Relaxed structures from a DFT study of Si (Fd-3m); in compression along [111]

They can include metastable forms, forms that only their symmetry keeps from distorting, and reference structures, such as a clean host or a free molecule. Many lattices were held, and may come from another functional.

The crystal (Si), relaxed in r2SCAN with its compressive strain held at 0.8% and its other strains free:
{"group": "R-3m", "cell": {"a": 3.852, "c": 9.347}, "sites": [["Si", "6c", 0, 0, 0.1254]]}

The crystal (Si), relaxed in r2SCAN with its compressive strain held at 2% and its other strains free:
{"group": "R-3m", "cell": {"a": 3.86, "c": 9.234}, "sites": [["Si", "6c", 0, 0, 0.3739]]}

The crystal (Si), relaxed in r2SCAN with its compressive strain held at 4% and its other strains free:
{"group": "R-3m", "cell": {"a": 3.875, "c": 9.045}, "sites": [["Si", "6c", 0, 0, 0.3727]]}

The crystal (Si), relaxed in r2SCAN with its compressive strain held at 6% and its other strains free:
{"group": "R-3m", "cell": {"a": 3.891, "c": 8.857}, "sites": [["Si", "6c", 0, 0, 0.1288]]}

The crystal (Si), relaxed in r2SCAN with its compressive strain held at 8% and its other strains free:
{"group": "R-3m", "cell": {"a": 3.908, "c": 8.669}, "sites": [["Si", "6c", 0, 0, 0.1305]]}

The crystal (Si), relaxed in r2SCAN with its compressive strain held at 10% and its other strains free:
{"group": "R-3m", "cell": {"a": 3.925, "c": 8.48}, "sites": [["Si", "6c", 0, 0, 0.1327]]}

The crystal (Si), relaxed in r2SCAN with its compressive strain held at 12% and its other strains free:
{"group": "R-3m", "cell": {"a": 3.942, "c": 8.292}, "sites": [["Si", "6c", 0, 0, 0.365]]}

The crystal (Si), relaxed in r2SCAN with its compressive strain held at 14% and its other strains free:
{"group": "R-3m", "cell": {"a": 3.959, "c": 8.103}, "sites": [["Si", "6c", 0, 0, 0.3623]]}

The crystal (Si), relaxed in r2SCAN with its compressive strain held at 16% and its other strains free:
{"group": "R-3m", "cell": {"a": 3.976, "c": 7.915}, "sites": [["Si", "6c", 0, 0, 0.1408]]}

The crystal (Si), relaxed in r2SCAN with its compressive strain held at 18% and its other strains free:
{"group": "R-3m", "cell": {"a": 3.994, "c": 7.726}, "sites": [["Si", "6c", 0, 0, 0.1442]]}

The crystal (Si), relaxed in r2SCAN with its compressive strain held at 22% and its other strains free:
{"group": "R-3m", "cell": {"a": 4.045, "c": 7.349}, "sites": [["Si", "6c", 0, 0, 0.1534]]}

The crystal (Si), relaxed in r2SCAN with its compressive strain held at 20% and its other strains free:
{"group": "R-3m", "cell": {"a": 4.017, "c": 7.538}, "sites": [["Si", "6c", 0, 0, 0.3515]]}

The crystal (Si), relaxed in r2SCAN with its compressive strain held at 21% and its other strains free:
{"group": "R-3m", "cell": {"a": 4.031, "c": 7.444}, "sites": [["Si", "6c", 0, 0, 0.1511]]}

The crystal (Si), relaxed in r2SCAN with its compressive strain held at 19.35% and its other strains free:
{"group": "R-3m", "cell": {"a": 4.01, "c": 7.599}, "sites": [["Si", "6c", 0, 0, 0.1471]]}

The crystal (Si), relaxed in PBEsol with its compressive strain held at 0.8% and its other strains free:
{"group": "R-3m", "cell": {"a": 3.85, "c": 9.34}, "sites": [["Si", "6c", 0, 0, 0.1254]]}

The crystal (Si), relaxed in PBEsol with its compressive strain held at 2% and its other strains free:
{"group": "R-3m", "cell": {"a": 3.859, "c": 9.227}, "sites": [["Si", "6c", 0, 0, 0.1262]]}

The crystal (Si), relaxed in PBEsol with its compressive strain held at 4% and its other strains free:
{"group": "R-3m", "cell": {"a": 3.875, "c": 9.039}, "sites": [["Si", "6c", 0, 0, 0.1276]]}

The crystal (Si), relaxed in PBEsol with its compressive strain held at 6% and its other strains free:
{"group": "R-3m", "cell": {"a": 3.892, "c": 8.85}, "sites": [["Si", "6c", 0, 0, 0.1292]]}

The crystal (Si), relaxed in PBEsol with its compressive strain held at 8% and its other strains free:
{"group": "R-3m", "cell": {"a": 3.911, "c": 8.662}, "sites": [["Si", "6c", 0, 0, 0.3688]]}

The crystal (Si), relaxed in PBEsol with its compressive strain held at 10% and its other strains free:
{"group": "R-3m", "cell": {"a": 3.929, "c": 8.474}, "sites": [["Si", "6c", 0, 0, 0.1336]]}

The crystal (Si), relaxed in PBEsol with its compressive strain held at 12% and its other strains free:
{"group": "R-3m", "cell": {"a": 3.947, "c": 8.285}, "sites": [["Si", "6c", 0, 0, 0.1362]]}

The crystal (Si), relaxed in PBEsol with its compressive strain held at 14% and its other strains free:
{"group": "R-3m", "cell": {"a": 3.964, "c": 8.097}, "sites": [["Si", "6c", 0, 0, 0.1392]]}

The crystal (Si), relaxed in PBEsol with its compressive strain held at 16% and its other strains free:
{"group": "R-3m", "cell": {"a": 3.983, "c": 7.909}, "sites": [["Si", "6c", 0, 0, 0.1427]]}

The crystal (Si), relaxed in PBEsol with its compressive strain held at 20% and its other strains free:
{"group": "R-3m", "cell": {"a": 4.031, "c": 7.532}, "sites": [["Si", "6c", 0, 0, 0.1521]]}

The crystal (Si), relaxed in PBEsol with its compressive strain held at 19% and its other strains free:
{"group": "R-3m", "cell": {"a": 4.015, "c": 7.626}, "sites": [["Si", "6c", 0, 0, 0.1491]]}

The crystal (Si), relaxed in PBEsol with its compressive strain held at 18% and its other strains free:
{"group": "R-3m", "cell": {"a": 4.004, "c": 7.72}, "sites": [["Si", "6c", 0, 0, 0.3531]]}

The crystal (Si), relaxed in RPBE with its compressive strain held at 0.8% and its other strains free:
{"group": "R-3m", "cell": {"a": 3.893, "c": 9.446}, "sites": [["Si", "6c", 0, 0, 0.3746]]}

The crystal (Si), relaxed in RPBE with its compressive strain held at 2% and its other strains free:
{"group": "R-3m", "cell": {"a": 3.901, "c": 9.332}, "sites": [["Si", "6c", 0, 0, 0.1261]]}

The crystal (Si), relaxed in RPBE with its compressive strain held at 4% and its other strains free:
{"group": "R-3m", "cell": {"a": 3.915, "c": 9.141}, "sites": [["Si", "6c", 0, 0, 0.3727]]}

The crystal (Si), relaxed in RPBE with its compressive strain held at 6% and its other strains free:
{"group": "R-3m", "cell": {"a": 3.931, "c": 8.951}, "sites": [["Si", "6c", 0, 0, 0.1287]]}

The crystal (Si), relaxed in RPBE with its compressive strain held at 8% and its other strains free:
{"group": "R-3m", "cell": {"a": 3.948, "c": 8.76}, "sites": [["Si", "6c", 0, 0, 0.1305]]}

The crystal (Si), relaxed in RPBE with its compressive strain held at 10% and its other strains free:
{"group": "R-3m", "cell": {"a": 3.965, "c": 8.57}, "sites": [["Si", "6c", 0, 0, 0.3674]]}

The crystal (Si), relaxed in RPBE with its compressive strain held at 12% and its other strains free:
{"group": "R-3m", "cell": {"a": 3.982, "c": 8.38}, "sites": [["Si", "6c", 0, 0, 0.365]]}

The crystal (Si), relaxed in RPBE with its compressive strain held at 14% and its other strains free:
{"group": "R-3m", "cell": {"a": 4.0, "c": 8.189}, "sites": [["Si", "6c", 0, 0, 0.1378]]}

The crystal (Si), relaxed in RPBE with its compressive strain held at 16% and its other strains free:
{"group": "R-3m", "cell": {"a": 4.018, "c": 7.999}, "sites": [["Si", "6c", 0, 0, 0.359]]}

The crystal (Si), relaxed in RPBE with its compressive strain held at 20% and its other strains free:
{"group": "R-3m", "cell": {"a": 4.064, "c": 7.618}, "sites": [["Si", "6c", 0, 0, 0.1494]]}

The crystal (Si), relaxed in RPBE with its compressive strain held at 18% and its other strains free:
{"group": "R-3m", "cell": {"a": 4.039, "c": 7.808}, "sites": [["Si", "6c", 0, 0, 0.1449]]}
